Relaxed crystal structures

WSi2O7 (P42/mmc), relaxed in r2SCAN+rVV10:
{"group": "P4_2/mmc", "cell": {"a": 6.48, "c": 7.642}, "sites": [["W", "2e", 0, 0, 0.25], ["Si", "4i", 0, 0.5, 0.3488], ["O", "2a", 0, 0, 0], ["O", "4k", 0.1835, 0.5, 0.5], ["O", "8o", 0, 0.2924, 0.2344]]}

WSi2O7 (Pa-3), relaxed in r2SCAN+rVV10:
{"group": "Pa-3", "cell": {"a": 8.256}, "sites": [["W", "4a", 0, 0, 0], ["Si", "8c", 0.3877, 0.3877, 0.3877], ["O", "4b", 0.5, 0.5, 0.5], ["O", "24d", 0.2003, 0.4084, 0.438]]}

WSi2O7 (P4bm), relaxed in r2SCAN+rVV10:
{"group": "P4bm", "cell": {"a": 8.575, "c": 8.062}, "sites": [["W", "2a", 0, 0, 0.272], ["W", "2a", 0, 0, 0.7853], ["Si", "4c", 0.1242, 0.6242, 0.2942], ["Si", "4c", 0.1245, 0.6245, 0.6915], ["O", "2a", 0, 0, 0.4879], ["O", "2a", 0, 0, -0.0012], ["O", "2b", 0, 0.5, 0.222], ["O", "2b", 0, 0.5, 0.7634], ["O", "4c", 0.1205, 0.6205, 0.4932], ["O", "8d", 0.2977, 0.581, 0.2345], ["O", "8d", 0.2978, 0.5812, 0.7537]]}

WSi2O7 (C2), relaxed in r2SCAN+rVV10:
{"group": "C2", "cell": {"a": 8.808, "b": 5.047, "c": 50.585, "beta": 91.96}, "sites": [["W", "4c", 0.8328, 0.04, 0.0219], ["W", "4c", 0.5315, 0.0393, 0.0658], ["W", "4c", 0.1978, 0.0375, 0.1097], ["W", "4c", 0.8897, 0.0328, 0.1539], ["Si", "4c", 0.5594, 0.0265, 0.186], ["Si", "4c", 0.5783, 0.1115, 0.2479], ["Si", "4c", 0.2504, 0.112, 0.2677], ["Si", "4c", 0.2742, 0.1106, 0.3285], ["Si", "4c", 0.9465, 0.1106, 0.3485], ["Si", "4c", 0.969, 0.1107, 0.4093], ["Si", "4c", 0.6413, 0.1107, 0.4292], ["Si", "4c", 0.6639, 0.1107, 0.49], ["O", "2a", 0, 0.0943, 0], ["O", "4c", 0.3018, 0.2042, 0.9998], ["O", "4c", 0.6825, 0.8946, 0.0439], ["O", "4c", 0.8829, 0.3049, 0.0439], ["O", "4c", 0.9816, 0.8043, 0.0438], ["O", "4c", 0.3648, 0.096, 0.0877], ["O", "4c", 0.6654, 0.2058, 0.0876], ["O", "4c", 0.5639, 0.7047, 0.0878], ["O", "4c", 0.0444, 0.9057, 0.1317], ["O", "4c", 0.2469, 0.3063, 0.1317], ["O", "4c", 0.3421, 0.8002, 0.1312], ["O", "4c", 0.7224, 0.1112, 0.1749], ["O", "4c", 0.0245, 0.2276, 0.1751], ["O", "4c", 0.9263, 0.721, 0.1755], ["O", "4c", 0.4138, 0.2018, 0.2575], ["O", "4c", 0.6897, 0.3651, 0.25], ["O", "4c", 0.6385, 0.8656, 0.2658], ["O", "4c", 0.1104, 0.2014, 0.3385], ["O", "4c", 0.3869, 0.3628, 0.3308], ["O", "4c", 0.3339, 0.8628, 0.3462], ["O", "4c", 0.8051, 0.2014, 0.4192], ["O", "4c", 0.0816, 0.3628, 0.4115], ["O", "4c", 0.0286, 0.8628, 0.427], ["O", "2b", 0, 0.7014, 0.5], ["O", "4c", 0.7765, 0.3628, 0.4923], ["O", "4c", 0.5685, 1.0132, 0.2176], ["O", "4c", 0.263, 1.0152, 0.2981], ["O", "4c", 0.9578, 1.0152, 0.3789], ["O", "4c", 0.6526, 1.0152, 0.4596]]}

WSi2O7 (P21), relaxed in r2SCAN+rVV10:
{"group": "P2_1", "cell": {"a": 5.343, "b": 5.133, "c": 37.467, "beta": 91.21}, "sites": [["W", "2a", 0.8018, 0.227, 0.3554], ["W", "2a", 0.2997, 0.7116, 0.3516], ["W", "2a", 0.693, 0.2022, 0.4529], ["W", "2a", 0.1914, 0.6809, 0.4492], ["Si", "2a", 0.337, 0.3212, 0.0042], ["Si", "2a", -0.0004, 1.0424, 0.0558], ["Si", "2a", 0.6628, 0.3218, 0.1074], ["Si", "2a", 0.3369, 0.8218, 0.116], ["Si", "2a", 0.0031, 0.5391, 0.1676], ["Si", "2a", 0.6652, 0.8135, 0.2202], ["Si", "2a", 0.338, 0.3136, 0.2276], ["Si", "2a", 0.0264, 1.0102, 0.2808], ["O", "2a", 0.4762, 0.5979, 0.0101], ["O", "2a", 0.8911, 0.8569, 0.0244], ["O", "2a", 0.2224, 0.2262, 0.0416], ["O", "2a", 0.7765, 0.2264, 0.0699], ["O", "2a", 0.1084, 0.8585, 0.0874], ["O", "2a", 0.5229, 0.5981, 0.1015], ["O", "2a", 0.4771, 0.098, 0.1219], ["O", "2a", 0.8916, 0.3586, 0.1358], ["O", "2a", 0.2234, 0.7262, 0.1534], ["O", "2a", 0.7823, 0.7204, 0.1829], ["O", "2a", 0.1155, 0.3491, 0.1982], ["O", "2a", 0.5286, 0.0911, 0.2141], ["O", "2a", 0.4764, 0.5902, 0.2339], ["O", "2a", 0.8887, 0.8457, 0.2495], ["O", "2a", 0.218, 0.2195, 0.2646], ["O", "2a", 0.8289, 0.1658, 0.3051], ["O", "2a", 0.183, 0.8039, 0.3055], ["O", "2a", 0.9549, 0.537, 0.3559], ["O", "2a", 0.459, 0.4177, 0.3417], ["O", "2a", 0.5649, 0.9181, 0.3514], ["O", "2a", 0.0666, 0.0343, 0.3655], ["O", "2a", 0.6781, 0.234, 0.4023], ["O", "2a", 0.3071, 0.6788, 0.402], ["O", "2a", 0.0361, 0.3763, 0.445], ["O", "2a", 0.5346, 0.5007, 0.4599], ["O", "2a", 0.4296, -0.007, 0.4567], ["O", "2a", 0.9268, 0.8849, 0.4426], ["O", "2a", 0.8202, 0.1766, 0.4999]]}

WSi2O7 (C2), relaxed in r2SCAN+rVV10:
{"group": "I2", "cell": {"a": 5.367, "b": 5.06, "c": 74.685, "beta": 91.8}, "sites": [["W", "4c", 0.0851, 0.2315, 0.4279], ["W", "4c", 0.5815, 0.7114, 0.4274], ["W", "4c", 0.9516, 0.227, 0.476], ["W", "4c", 0.4539, 0.7109, 0.4758], ["Si", "4c", 0.5861, 0.3374, 0.2521], ["Si", "4c", 0.2561, 0.0518, 0.2781], ["Si", "4c", 0.9268, 0.3362, 0.304], ["Si", "4c", 0.5987, 0.8372, 0.3083], ["Si", "4c", 0.2775, 0.5399, 0.3342], ["Si", "4c", 0.9483, 0.805, 0.3617], ["Si", "4c", 0.6123, 0.3125, 0.3648], ["Si", "4c", 0.3086, -0.0013, 0.3913], ["O", "4c", 0.7189, 0.6209, 0.2551], ["O", "4c", 0.1439, 0.8646, 0.2623], ["O", "4c", 0.4763, 0.2382, 0.2708], ["O", "4c", 0.0338, 0.2364, 0.2852], ["O", "4c", 0.37, 0.8664, 0.2938], ["O", "4c", 0.7929, 0.6195, 0.3012], ["O", "4c", 0.7338, 0.1194, 0.3114], ["O", "4c", 0.1597, 0.3631, 0.3181], ["O", "4c", 0.4876, 0.7394, 0.327], ["O", "4c", 0.0559, 0.7125, 0.3427], ["O", "4c", 0.407, 0.3414, 0.3486], ["O", "4c", 0.8163, 0.0908, 0.3597], ["O", "4c", 0.7492, 0.5915, 0.3685], ["O", "4c", 0.1824, 0.8152, 0.3759], ["O", "4c", 0.4677, 0.233, 0.3826], ["O", "4c", 0.0905, 0.119, 0.4035], ["O", "4c", 0.5032, 0.8299, 0.4039], ["O", "4c", 0.2366, 0.5391, 0.424], ["O", "4c", 0.745, 0.4195, 0.4214], ["O", "4c", 0.842, 0.9233, 0.4314], ["O", "4c", 0.347, 0.0363, 0.4339], ["O", "4c", 1.0089, 0.3152, 0.4519], ["O", "4c", 0.5293, 0.6262, 0.4516], ["O", "4c", 0.296, 0.4105, 0.4805], ["O", "4c", 0.7953, 0.5256, 0.4812], ["O", "4c", 0.6896, 0.024, 0.471], ["O", "4c", 0.1915, 0.9127, 0.4708], ["O", "2b", 0, 0.1132, 0.5], ["O", "2a", 0.5, 0.8181, 0.5]]}

WSi2O7 (P21), relaxed in r2SCAN+rVV10:
{"group": "P2_1", "cell": {"a": 5.238, "b": 5.117, "c": 9.721, "beta": 91.33}, "sites": [["W", "2a", 0.2426, 0, 0.4888], ["Si", "2a", 0.1753, 0.3731, 0.0114], ["Si", "2a", 0.4932, 0.6727, 0.2228], ["O", "2a", 0.0314, 0.097, 0.027], ["O", "2a", 0.0593, 0.655, 0.5414], ["O", "2a", 0.2717, 0.0595, 0.6824], ["O", "2a", 0.2996, 0.8433, 0.3165], ["O", "2a", 0.3262, 0.4405, 0.1537], ["O", "2a", 0.386, 0.3591, 0.8925], ["O", "2a", 0.4397, 0.2734, 0.4585]]}

WSi2O7 (P21), relaxed in r2SCAN+rVV10:
{"group": "P2_1", "cell": {"a": 5.163, "b": 5.348, "c": 18.264, "beta": 92.56}, "sites": [["W", "2a", 0.2004, 0, 0.3292], ["W", "2a", 0.2791, 0.0029, 0.674], ["Si", "2a", 0.2262, 0.6598, 0.9113], ["Si", "2a", 0.2464, 0.4734, 0.0699], ["Si", "2a", 0.3383, 0.1222, 0.5009], ["Si", "2a", 0.4884, 0.8205, 0.1821], ["O", "2a", 0.0041, 0.336, 0.3033], ["O", "2a", 0.0084, 0.3475, 0.1108], ["O", "2a", 0.1023, 0.3455, 0.6873], ["O", "2a", 0.1474, 0.0863, 0.4285], ["O", "2a", 0.1548, 0.5141, 0.9852], ["O", "2a", 0.1822, 0.0659, 0.5746], ["O", "2a", 0.2592, 0.4677, 0.8442], ["O", "2a", 0.3161, 0.735, 0.1104], ["O", "2a", 0.3102, 0.9979, 0.2313], ["O", "2a", 0.4016, 0.742, 0.3522], ["O", "2a", 0.416, 0.0771, 0.7699], ["O", "2a", 0.4395, 0.4082, 0.5023], ["O", "2a", 0.4982, 0.8013, 0.9267], ["O", "2a", 0.488, 0.7483, 0.6575]]}
